Relaxed structures: amorphous SiO2/HfO2 with an oxide layer of 75% B and 25% Ta

Each slab has the added oxide between SiO2 below and HfO2 above. Learned potentials melted, quenched and relaxed it. DFT then relaxed only its middle, for up to 12 steps.

A slab (B6Hf24O110Si24Ta2), relaxed in r2SCAN:
166
Lattice="10.5 0 0 0 10.5 0 0 0 29" pbc="T T F"
O 4.976 3.59 5.321
O 7.311 4.863 5.373
O 5.118 6.359 5.381
O 6.064 8.851 5.434
O 5.819 0.955 5.522
O 8.697 2.614 5.627
O 8.28 0.032 5.654
O 0.345 1.408 5.7
O 3.318 1.573 5.8
Si 5.746 4.946 5.838
O 3.46 8.271 6.036
Si 4.845 2.131 6.073
O 9.864 5.05 6.131
Si 5.002 7.804 6.111
Si 6.719 10.214 6.058
Si 9.296 1.217 6.203
Si 8.514 4.124 6.185
Si 1.825 1.175 6.377
O 1.703 10.051 6.383
O 1.164 7.209 6.588
Si 2.095 8.552 6.863
Si 0.31 5.913 7.162
O 5.679 4.941 7.47
O 5.481 2.404 7.583
O 1.847 2.175 7.665
O 7.958 3.794 7.682
O 5.318 7.782 7.711
O 6.62 9.999 7.695
O 9.252 0.925 7.833
O 1.253 4.799 7.895
Si 6.4 3.652 8.154
O 9.771 6.56 8.188
O 2.117 8.838 8.462
Si 1.799 3.466 8.644
Si 5.643 9.071 8.644
O 8.858 8.914 8.862
O 4.357 10.012 8.962
Si 8.81 0.043 9.172
O 3.206 3.922 9.354
Si 9.516 7.53 9.46
Si 2.903 9.677 9.572
O 6.53 3.68 9.715
O 7.417 0.629 9.864
O 0.937 2.888 9.899
O 2.129 0.498 10.057
O 6.066 8.477 10.107
O 8.523 6.605 10.333
O 0.307 7.899 10.393
O 9.825 0.15 10.462
O 2.907 8.571 10.744
Si 1.642 1.797 10.901
Si 3.359 3.94 10.987
Si 6.237 3.812 11.272
Si 7.025 0.982 11.427
O 4.79 4.475 11.448
O 2.996 2.456 11.511
Si 1.489 8.226 11.453
O 6.068 2.257 11.735
O 2.34 4.976 11.69
Si 6.114 8.549 11.744
Si 8.105 6.246 11.848
O 7.29 4.836 11.93
Si 9.755 0.725 12.005
O 8.379 1.537 12.111
O 0.599 1.608 12.108
O 6.399 10.124 12.078
O 7.26 7.557 12.306
O 1.294 9.486 12.428
B 2.559 6 12.531
O 1.708 7.034 12.485
O 4.808 8.005 12.569
O 9.427 6.071 12.751
O 9.649 10.255 13.311
O 3.592 6.097 13.465
B 4.442 7.21 13.628
Si 0.577 9.719 13.869
B 9.599 6.177 14.104
O 0.385 6.03 14.619
O 1.344 0.381 14.68
O 0.437 8.365 14.686
O 8.585 6.45 14.94
O 4.818 7.388 14.916
O 4.671 3.935 15.064
B 1.004 7.169 15.056
B 2.623 0.352 15.169
O 5.712 0.421 15.292
O 3.198 1.635 15.374
O 3.289 9.721 15.381
O 7.168 2.917 15.627
Ta 5.386 2.308 15.682
O 2.22 3.815 15.929
Hf 3.564 5.429 15.947
O 2.053 7.076 15.921
Hf 5.124 9.176 15.964
B 2.383 2.484 16.19
O 6.862 8.246 16.828
O 9.982 3.202 16.931
Hf 8.462 6.938 16.861
Ta 8.21 3.21 17.228
O 1.882 1.989 17.325
O 5.021 2.321 17.448
O 4.787 5.717 17.412
O 9.914 8.249 17.359
O 7.833 5.112 17.505
O 7.905 1.448 17.823
O 2.356 5.447 17.768
O 10.25 5.734 17.792
O 4.672 9.216 17.927
Hf 1.185 3.789 18.057
Hf 1.235 7.165 18.067
O 1.46 9.152 18.594
Hf 6.534 8.534 18.837
O 8.054 7.186 19.017
O 7.96 9.831 19.221
O 8.191 3.43 19.288
O 2.893 3.633 19.267
Hf 4.003 5.454 19.266
Hf 9.852 9.143 19.256
Hf 4.271 2.126 19.383
Hf 9.062 5.337 19.428
O 2.782 7.163 19.454
Hf 3.273 9.193 19.467
O 3.073 0.598 19.649
Hf 8.066 1.364 19.77
O 0.186 4.1 19.8
O 10.092 0.528 19.851
O 5.902 0.717 19.878
O 5.321 3.919 19.898
O 0.066 7.284 19.866
O 5.343 7.362 19.882
O 4.125 2.142 21.495
O 9.376 2.138 21.494
O 4.127 5.635 21.49
O 9.374 5.64 21.49
O 4.124 9.151 21.487
O 9.373 9.15 21.486
O 1.4 2.14 21.694
O 6.65 2.137 21.684
O 1.397 5.637 21.687
O 6.648 5.633 21.691
O 1.398 9.141 21.684
O 6.647 9.136 21.687
Hf 0.281 0.39 21.979
Hf 5.531 0.387 21.976
Hf 0.284 3.886 21.982
Hf 5.532 3.883 21.981
Hf 0.285 7.39 21.974
Hf 5.537 7.385 21.977
Hf 2.868 2.138 23.081
Hf 8.115 2.134 23.077
Hf 2.87 5.637 23.073
Hf 8.12 5.634 23.076
Hf 2.869 9.142 23.071
Hf 8.12 9.139 23.073
O 4.158 0.39 23.45
O 9.407 3.889 23.45
O 4.161 7.391 23.443
O 9.412 7.391 23.443
O 1.716 0.387 23.505
O 6.964 0.387 23.502
O 9.407 0.386 23.451
O 1.719 3.891 23.508
O 4.16 3.889 23.453
O 6.967 3.882 23.506
O 1.722 7.39 23.496
O 6.973 7.385 23.502

A slab (B6Hf24O110Si24Ta2), relaxed in r2SCAN:
166
Lattice="10.5 0 0 0 10.5 0 0 0 30" pbc="T T F"
O 4.485 0.013 5.225
O 4.401 7.62 5.287
O 4.502 2.638 5.771
Si 3.951 9.093 5.823
O 2.312 8.982 5.865
O 3.802 5.15 5.967
Si 5.057 1.201 6.222
O 6.688 1.162 6.386
O 2.048 3.235 6.599
Si 3.596 3.694 6.615
Si 4.222 6.594 6.568
O 0.42 6.954 7.002
Si 1.615 8.083 7.074
O 10.227 4.294 7.224
O 8.996 0.065 7.274
O 5.656 6.439 7.31
O 4.698 9.013 7.287
O 8.428 6.353 7.5
O 2.917 7.122 7.483
Si 7.608 0.792 7.703
O 4.47 0.941 7.739
Si 0.862 3.185 7.699
Si 9.959 5.845 7.74
O 0.477 1.61 7.882
O 0.916 9.347 7.875
Si 10.395 0.1 8.136
O 4.059 3.789 8.163
Si 6.963 6.134 8.202
Si 5.059 10.08 8.435
O 6.933 4.547 8.493
O 8.03 2.126 8.574
O 6.671 10.283 8.601
O 1.39 3.783 9.126
O 6.841 7.256 9.336
O 0.065 5.959 9.357
Si 7.323 3.313 9.473
Si 3.015 3.93 9.472
O 4.227 9.47 9.64
O 9.962 0.16 9.677
O 2.802 5.418 10.098
O 6.063 2.68 10.253
Si 1.278 5.945 10.511
O 3.523 2.847 10.572
O 8.216 4.022 10.655
O 8.513 8.801 10.73
Si 7.224 7.845 10.784
O 1.584 7.484 10.914
Si 9.546 9.985 11.059
Si 4.868 2.195 11.217
Si 4.628 9.547 11.206
O 4.974 0.608 11.308
O 5.888 8.546 11.372
O 7.709 6.549 11.572
O 0.445 9.582 11.753
Si 7.754 4.999 11.886
O 0.961 5.221 11.986
Si 1.728 8.649 12.005
O 3.223 9.271 11.965
O 8.801 0.508 12.062
O 6.306 4.581 12.432
O 4.933 2.515 12.819
O 8.749 4.921 13.123
O 0.317 1.235 13.536
Si 9.213 0.991 13.555
Si 5.417 3.874 13.56
Si 0.878 5.385 13.614
O 1.615 8.299 13.585
O 5.3 9.742 13.572
O 8.563 2.455 13.772
O 4.169 4.829 13.806
O 7.348 8.431 13.835
O 2.605 1.311 14.037
O 10.457 6.69 13.988
Si 9.105 3.877 14.267
B 0.51 7.893 14.279
B 6.292 9.133 14.295
O 0.203 4.097 14.388
B 1.293 1.153 14.468
O 2.188 5.684 14.537
O 8.668 0.063 14.722
Ta 4.051 0.239 14.654
B 3.531 5.526 14.784
O 6.118 3.458 14.95
O 10.429 8.704 15.223
Ta 8.427 8.722 15.49
O 3.172 9.475 15.602
O 8.273 4.086 15.677
O 6.353 9.303 15.683
O 1.038 0.844 15.773
O 5.03 1.021 15.926
B 7.093 3.307 15.877
O 4.168 6.009 15.876
O 8.25 6.917 15.96
Hf 1.538 9.753 16.78
O 1.665 7.635 16.871
O 7.013 2.483 16.958
B 1.274 6.352 17.026
O 8.232 9.386 17.247
O 10.491 5.934 17.273
Hf 6.357 0.129 17.411
Hf 8.319 5.694 17.5
O 2.191 5.446 17.56
O 6.381 5.042 17.675
Hf 4.249 5.798 17.859
O 1.428 2.624 18.081
O 9.28 3.906 18.143
O 4.089 3.798 18.151
O 2.765 10.497 18.248
O 0.225 9.136 18.284
O 5.091 1.376 18.483
O 7.835 0.683 18.744
Hf 5.938 3.225 18.674
Hf 0.75 4.379 18.722
O 3.467 7.538 18.749
O 5.774 9.106 18.671
O 7.99 7.036 18.945
Hf 3.048 2.095 19.024
Hf 1.485 7.794 19.138
Hf 9.06 2.218 19.305
Hf 8.924 9.464 19.294
Hf 4.059 9.527 19.702
O 5.112 5.799 19.928
O 7.485 3.122 20.048
O 0.805 6.147 19.977
O 9.964 0.476 20.16
O 2.438 4.043 20.152
O 10.367 3.328 20.29
Hf 6.408 7.434 20.256
O 2.175 9.008 20.51
O 5.001 3.128 20.639
O 2.216 1.451 20.728
O 7.67 9.005 20.814
O 4.594 0.456 20.883
O 10.196 8.336 20.971
O 4.768 8.291 21.291
Hf 4.014 4.808 21.501
Hf 1.269 3.075 21.694
Hf 0.757 10.113 21.82
O 7.232 6.775 21.942
Hf 6.637 2.926 21.977
Hf 0.855 6.649 22.009
O 7.423 1.01 22.077
O 2.878 6.38 22.222
Hf 3.782 1.289 22.457
O 0.472 4.714 22.503
Hf 8.644 8.332 22.538
O 0.43 1.546 22.6
O 3.03 3.217 22.629
O 5.664 4.841 22.731
O 8.452 3.421 22.795
O 2.496 10.344 22.761
O 1.41 8.255 23.009
Hf 3.501 8.413 23.012
O 9.708 6.754 23.245
O 9.586 10.012 23.156
O 5.498 2.032 23.281
Hf 6.538 0.097 23.694
Hf 9.22 1.67 23.715
O 4.618 10.146 23.713
Hf 6.305 6.554 23.754
Hf 9.344 4.797 23.93
O 7.103 8.625 23.865
O 4.551 7.286 24.256
O 7.69 5.556 24.728
O 9.942 3.141 24.834
O 7.778 0.978 24.885

A slab (B6Hf24O110Si24Ta2), relaxed in r2SCAN:
166
Lattice="10.5 0 0 0 10.5 0 0 0 29" pbc="T T F"
O 0.985 2.749 5.253
O 1.237 5.369 5.38
O 4.037 5.784 5.451
O 2.121 0.061 5.627
O 10.129 0.573 5.628
O 2.299 7.861 5.605
O 9.185 4.072 5.836
O 6.572 4.59 5.939
Si 2.515 6.272 5.928
O 8.583 8.67 5.933
Si 1.067 1.28 5.962
O 7.373 2.01 6.015
Si 0.334 4.105 5.95
O 6.233 7.219 5.999
Si 5.492 5.781 6.265
Si 7.741 3.559 6.467
Si 1.964 9.177 6.502
Si 9.562 9.841 6.541
O 6.373 9.893 6.472
Si 7.108 8.425 6.631
Si 7.122 0.737 7.03
O 0.416 9.106 7.052
O 1.441 1.63 7.531
O 2.531 6.176 7.546
O 8.574 0.166 7.557
O 0.587 4.054 7.551
O 5.068 5.57 7.825
O 2.905 9.26 7.828
O 7.752 3.458 8.122
O 3.155 3.699 8.096
O 7.347 8.009 8.191
O 6.284 1.317 8.287
Si 1.657 3.068 8.268
Si 3.575 5.255 8.38
Si 6.877 2.572 9.133
Si 2.761 9.873 9.369
O 3.398 0.723 9.732
Si 7.984 7.944 9.656
O 1.122 9.741 9.733
O 1.192 2.873 9.806
O 8.789 6.564 9.942
O 5.887 3.553 9.987
O 3.438 5.522 9.95
O 9.017 9.155 10.041
O 7.811 1.915 10.317
O 3.34 8.576 10.315
O 6.747 7.965 10.702
Si 0.014 9.198 10.706
O 10.415 4.831 10.92
Si 9.852 6.322 11.144
Si 0.836 3.532 11.208
O 0.325 7.641 11.184
O 6.281 10.473 11.372
Si 3.31 5.213 11.513
Si 7.092 1.314 11.622
Si 5.969 3.859 11.586
Si 3.474 8.21 11.835
O 2.156 4.157 11.899
Si 6.352 8.948 11.898
O 7.216 4.795 12.012
O 10.421 10.195 12.04
O 4.658 4.585 12.122
O 0.146 2.41 12.232
O 3.114 6.66 12.214
O 6.155 2.42 12.332
O 4.937 8.476 12.492
O 9.229 6.285 12.644
O 8.303 1.015 12.707
Si 9.993 1.049 12.804
O 2.446 9.052 12.856
O 7.496 8.958 13.065
Si 8.088 5.331 13.258
O 8.607 4.132 14.186
O 7.204 6.382 14.168
O 9.901 0.785 14.446
Hf 7.967 10.204 14.438
O 1.54 6.627 14.456
O 2.275 4.343 14.603
Ta 2.009 8.457 14.556
O 6.043 0.021 14.725
B 2.444 5.684 14.871
B 6.102 1.251 15.312
B 7.178 7.114 15.259
O 7.401 1.711 15.402
O 0.582 9.248 15.386
O 8.096 8.195 15.579
O 5.002 1.942 15.73
O 3.393 8.919 15.657
O 3.396 6.076 15.757
Hf 8.532 3.358 16.025
O 0.002 3.81 16.034
Ta 1.774 3.477 16.2
O 1.661 1.629 16.288
O 6.98 4.553 16.279
O 6.293 6.862 16.282
Hf 0.267 0.259 16.749
B 4.839 2.7 16.845
B 6.329 5.579 16.786
B 8.75 8.011 16.839
O 3.782 3.559 16.922
O 9.285 1.624 17.16
O 9.255 9.179 17.388
O 8.804 6.832 17.456
Hf 3.812 9.317 17.602
Hf 3.615 5.737 17.702
O 5.475 10.306 17.715
O 1.767 4.668 17.787
O 1.864 9.945 17.818
O 5.579 5.396 17.94
O 5.665 2.561 17.953
O 8.803 3.927 18.231
O 3.616 7.556 18.383
O 10.441 0.459 19.05
Hf 9.026 2.126 19.106
O 7.671 0.233 19.347
Hf 8.719 5.829 19.283
Hf 5.605 0.901 19.355
Hf 8.985 9.296 19.469
Hf 5.57 4.022 19.571
O 3.627 4.942 19.628
O 3.715 10.145 19.618
O 0.168 5.761 19.722
Hf 1.587 4.522 19.808
O 7.837 7.737 19.84
Hf 1.692 10.14 19.828
O 4.191 2.389 20.021
O 7.08 2.475 19.976
O 0.373 2.864 19.957
O 0.399 8.61 20.038
O 7.171 5.011 20.091
O 2.065 1.05 21.576
O 5.574 1.054 21.573
O 9.075 1.053 21.569
O 2.063 6.302 21.577
O 5.572 6.307 21.573
O 9.07 6.306 21.58
O 2.068 3.574 21.776
O 5.57 3.578 21.766
O 9.069 3.58 21.767
O 2.078 8.827 21.772
O 5.577 8.83 21.764
O 9.08 8.828 21.772
Hf 0.317 2.46 22.059
Hf 3.82 2.462 22.061
Hf 7.322 2.462 22.055
Hf 0.327 7.711 22.066
Hf 3.827 7.713 22.059
Hf 7.326 7.713 22.06
Hf 2.068 5.045 23.161
Hf 5.572 5.047 23.155
Hf 9.069 5.046 23.161
Hf 2.078 10.296 23.161
Hf 5.579 10.295 23.156
Hf 9.08 10.299 23.157
O 0.321 1.085 23.53
O 3.823 1.087 23.529
O 7.331 1.087 23.524
O 0.321 6.335 23.538
O 3.819 6.337 23.527
O 7.318 6.339 23.533
O 0.315 3.894 23.587
O 3.823 3.898 23.586
O 7.318 3.896 23.583
O 0.331 9.143 23.593
O 3.833 9.146 23.587
O 7.326 9.146 23.585

A slab (B6Hf24O110Si24Ta2), relaxed in r2SCAN:
166
Lattice="10.5 0 0 0 10.5 0 0 0 29" pbc="T T F"
O 5.09 1.649 5.273
O 2.459 2.173 5.289
O 3.092 10.142 5.256
O 7.808 2.2 5.538
O 2.63 7.328 5.563
Si 3.602 1.123 5.758
O 6.095 4.151 5.8
O 10.441 2.784 5.853
O 2.141 4.635 5.946
O 9.418 0.23 6.016
Si 6.279 2.517 5.99
O 0.182 6.115 6.008
Si 3.26 8.761 6.106
Si 1.507 3.139 6.185
Si 9.194 1.832 6.314
Si 1.749 6.162 6.339
O 4.846 8.746 6.329
O 8.343 5.433 6.445
O 9.32 8.074 6.573
O 6.265 6.781 6.745
Si 6.777 5.261 6.79
Si 9.443 6.507 6.944
O 7.219 9.412 6.868
Si 8.832 9.543 6.969
Si 6.088 8.315 7.235
O 3.617 1.126 7.389
O 6.202 2.205 7.589
O 2.619 8.9 7.584
O 1.699 2.822 7.78
O 8.988 1.961 7.939
O 1.749 6.509 7.946
O 6.53 4.688 8.29
Si 3.077 2.262 8.416
O 4.138 3.494 8.516
O 9.324 9.931 8.468
O 9.465 6.393 8.576
Si 5.746 3.326 8.667
Si 2.61 7.685 8.658
O 5.972 8.357 8.868
O 3.969 6.852 8.972
Si 9.21 0.907 9.149
O 2.924 1.577 9.855
Si 5.17 7.408 9.91
O 0.01 1.409 9.985
O 2.164 8.477 9.989
O 6.045 2.726 10.113
Si 9.457 6.533 10.194
O 8.041 0.811 10.279
O 5.989 6.191 10.531
O 8.953 8.031 10.622
O 8.44 5.44 10.878
O 0.427 6.373 10.905
O 4.529 8.234 11.14
Si 3.023 1.374 11.448
Si 3.002 8.742 11.364
Si 0.194 1.084 11.566
Si 6.993 5.549 11.616
Si 5.777 2.709 11.698
O 0.115 9.954 11.656
O 3.19 10.294 11.767
Si 8.001 0.796 11.911
Si 9.41 8.873 11.94
O 4.225 2.317 12.018
O 1.567 1.74 12.089
O 6.359 4.147 12.161
O 6.667 1.538 12.394
O 9.372 1.592 12.421
Si 0.863 6.909 12.403
O 2.211 7.82 12.43
O 8.14 9.762 12.44
O 7.119 6.534 12.892
O 10.092 7.799 12.947
O 1.114 5.662 13.369
B 6.575 6.496 14.148
O 10.432 3.788 14.196
B 0.36 5.037 14.322
O 5.965 5.369 14.644
O 6.641 7.618 14.922
B 6.572 4.22 15.118
O 7.919 1.232 15.267
Hf 9.479 2.412 15.284
O 5.855 3.111 15.371
O 7.951 4.291 15.367
O 0.014 5.808 15.46
O 0.473 1.275 15.839
B 0.929 6.77 16.054
Hf 6.19 1.306 16.218
O 2.203 6.503 16.249
O 5.488 9.899 16.306
O 0.379 7.991 16.428
O 2.312 10.373 16.409
B 1.479 0.897 16.651
O 8.627 7.371 16.821
Ta 6.321 7.608 16.815
Hf 8.861 5.303 16.981
O 4.245 1.623 17.122
O 9.438 3.244 17.095
O 4.483 7.667 17.185
B 9.747 8.088 17.163
O 6.661 5.862 17.446
Hf 3.851 9.81 17.5
O 3.01 4.389 17.649
O 1.701 1.619 17.89
O 0.15 5.67 18.026
O 6.97 1.596 18.053
Hf 3.029 6.434 18.136
O 6.895 8.711 18.199
Ta 3.378 2.797 18.38
O 2.468 8.425 18.448
O 9.777 8.784 18.369
Hf 8.667 2.597 18.843
O 8.389 4.801 18.919
O 9.638 0.917 19.044
O 4.425 0.17 19.248
O 4.999 3.12 19.35
O 4.586 5.896 19.262
Hf 6.252 5.032 19.65
Hf 0.923 8.382 19.704
Hf 8.068 8.438 19.719
Hf 5.944 1.239 19.817
Hf 0.832 1.493 19.802
Hf 10.344 5.306 19.914
O 10.217 3.256 20.002
O 1.77 6.51 20.046
O 2.367 2.876 20.083
O 9.702 7.177 20.226
O 7.261 3.035 20.305
O 7.146 6.74 20.292
O 1.612 10.178 20.278
O 7.353 10.249 20.319
O 0.764 1.443 21.901
O 6.013 1.438 21.912
O 0.759 4.939 21.901
O 6.009 4.933 21.914
O 0.761 8.441 21.902
O 6.01 8.429 21.914
O 3.293 1.438 22.096
O 8.541 1.436 22.106
O 3.289 4.942 22.099
O 8.536 4.933 22.114
O 3.291 8.441 22.098
O 8.539 8.435 22.109
Hf 2.175 3.189 22.38
Hf 7.425 3.183 22.401
Hf 2.174 6.69 22.382
Hf 7.425 6.684 22.401
Hf 2.176 10.19 22.382
Hf 7.428 10.185 22.396
Hf 4.759 1.436 23.493
Hf 10.017 1.437 23.491
Hf 4.758 4.937 23.495
Hf 10.016 4.934 23.493
Hf 4.758 8.437 23.495
Hf 10.015 8.436 23.492
O 0.812 3.189 23.858
O 3.612 3.189 23.909
O 6.054 3.183 23.873
O 8.869 3.183 23.926
O 0.811 6.688 23.859
O 3.612 6.691 23.914
O 6.055 6.682 23.873
O 8.87 6.688 23.922
O 0.81 10.192 23.857
O 3.611 10.188 23.917
O 6.054 10.186 23.864
O 8.868 10.188 23.923

A slab (B6Hf24O110Si24Ta2), relaxed in r2SCAN:
166
Lattice="10.5 0 0 0 10.5 0 0 0 29" pbc="T T F"
O 4.387 8.602 5.259
O 2.157 7.042 5.399
O 7.006 9.18 5.424
O 1.742 9.541 5.477
O 4.971 0.527 5.669
O 9.665 8.575 5.687
Si 2.89 8.423 5.835
Si 5.517 9.542 5.976
O 5.868 2.868 6.114
O 2.182 4.626 6.139
O 10.315 5.756 6.079
O 10.125 0.453 6.207
O 7.888 6.806 6.183
O 8.047 4.34 6.283
Si 8.16 8.385 6.258
Si 0.329 9.527 6.297
O 3.144 2.26 6.422
Si 1.388 6 6.376
Si 4.702 1.822 6.58
O 0.4 2.81 6.597
Si 8.85 5.644 6.747
Si 1.938 3.24 6.902
Si 7.188 3.207 7.005
Si 9.874 1.693 7.179
O 8.286 2.009 7.161
O 3.113 8.473 7.452
O 5.635 9.435 7.589
O 0.643 9.047 7.835
O 1.496 6.551 7.908
O 8.072 8.752 7.852
O 4.987 1.571 8.173
O 8.966 5.626 8.371
Si 1.843 8.073 8.376
O 1.97 3.516 8.486
O 6.578 3.609 8.475
O 10.328 1.296 8.663
Si 6.776 9.222 8.716
Si 5.536 2.643 9.291
O 7.372 10.487 9.56
Si 9.129 6.263 9.822
O 9.575 7.842 9.832
Si 2.588 3.084 9.903
O 4.19 3.303 9.876
O 6.09 8.281 9.853
O 1.764 8.184 9.972
Si 0.444 1.143 10.147
O 2.026 1.558 10.157
O 6.28 2.035 10.597
O 7.712 5.999 10.562
Si 0.309 8.523 10.672
O 0.202 10.137 10.713
O 10.263 5.563 10.757
Si 6.99 0.644 10.997
O 2.042 4.033 11.062
O 10.179 2.168 11.175
Si 5.776 8.54 11.435
O 5.969 10.131 11.745
O 4.242 8.215 11.814
O 8.186 0.846 12.067
Si 7.411 6.182 12.144
O 0.22 7.787 12.118
Si 10.388 6.183 12.269
O 6.823 7.686 12.335
O 6.21 5.146 12.525
Si 9.474 1.705 12.559
Si 2.259 4.336 12.625
O 3.833 4.747 12.764
O 8.867 6.025 12.903
O 1.141 5.472 13.008
B 3.699 8.087 13.073
B 5.063 5.048 13.282
O 2.542 8.713 13.374
O 0.084 0.946 13.463
O 1.919 3.043 13.52
O 8.926 2.861 13.59
O 3.55 1.061 14.019
O 4.376 7.37 13.992
O 6.474 2.489 14.321
Ta 1.646 1.395 14.499
B 1.767 8.816 14.514
O 5.172 5.277 14.643
Ta 5.165 1.246 14.918
Si 7.992 2.686 14.9
B 4.815 6.555 14.991
O 1.095 7.773 15.056
O 1.635 10.058 15.071
O 8.593 8.743 15.28
O 6.101 10.239 15.315
O 8.351 1.462 15.947
O 9.056 6.032 15.875
O 8.1 3.861 16.021
O 1.319 2.165 16.133
O 4.944 6.992 16.239
Hf 10.008 7.72 16.206
O 4.67 1.908 16.518
B 8.153 5.237 16.451
Hf 7.789 9.973 16.492
O 7.378 5.535 17.503
O 9.629 9.317 17.522
O 3.519 9.382 17.73
O 6.493 8.951 17.792
O 10.09 3.997 17.903
Hf 4.709 7.833 17.945
Hf 8.473 2.63 18.021
O 3.083 3.959 17.979
O 0.27 6.86 18.013
Hf 1.288 2.806 18.112
O 2.744 6.878 18.24
O 6.527 3.185 18.264
O 7.815 0.704 18.412
Hf 4.594 2.534 18.436
O 10.259 1.5 18.696
B 1.45 6.88 18.688
O 2.686 1.494 18.757
O 5.042 6.198 19.207
Hf 10.011 10.098 19.322
Hf 6.755 5.054 19.381
Hf 3.204 10.21 19.441
O 5.061 0.892 19.462
Hf 6.585 10.028 19.526
Hf 3.194 5.218 19.554
Hf 10.008 5.273 19.558
O 8.338 6.205 19.825
O 1.327 9.36 19.807
O 8.455 3.633 19.881
O 1.359 3.81 19.942
O 4.761 3.826 20.021
O 1.35 6.354 19.97
O 4.851 8.87 19.955
O 8.375 9.171 20.044
O 3.114 4.932 21.627
O 6.616 4.928 21.627
O 10.113 4.931 21.626
O 3.12 10.177 21.622
O 6.615 10.18 21.625
O 10.121 10.182 21.622
O 3.117 2.403 21.813
O 6.612 2.403 21.817
O 10.114 2.406 21.82
O 3.115 7.652 21.823
O 6.619 7.65 21.814
O 10.111 7.654 21.821
Hf 1.365 3.521 22.106
Hf 4.863 3.523 22.108
Hf 8.363 3.521 22.108
Hf 1.364 8.768 22.105
Hf 4.867 8.768 22.107
Hf 8.364 8.77 22.105
Hf 3.117 0.933 23.204
Hf 6.613 0.935 23.209
Hf 10.116 0.933 23.206
Hf 3.111 6.182 23.213
Hf 6.615 6.184 23.21
Hf 10.11 6.183 23.211
O 1.369 2.079 23.629
O 4.862 2.084 23.636
O 8.362 2.083 23.635
O 1.362 4.887 23.582
O 4.861 4.89 23.583
O 8.362 4.891 23.581
O 1.358 7.329 23.635
O 4.867 7.332 23.634
O 8.36 7.335 23.641
O 1.369 10.137 23.577
O 4.868 10.14 23.579
O 8.368 10.143 23.574
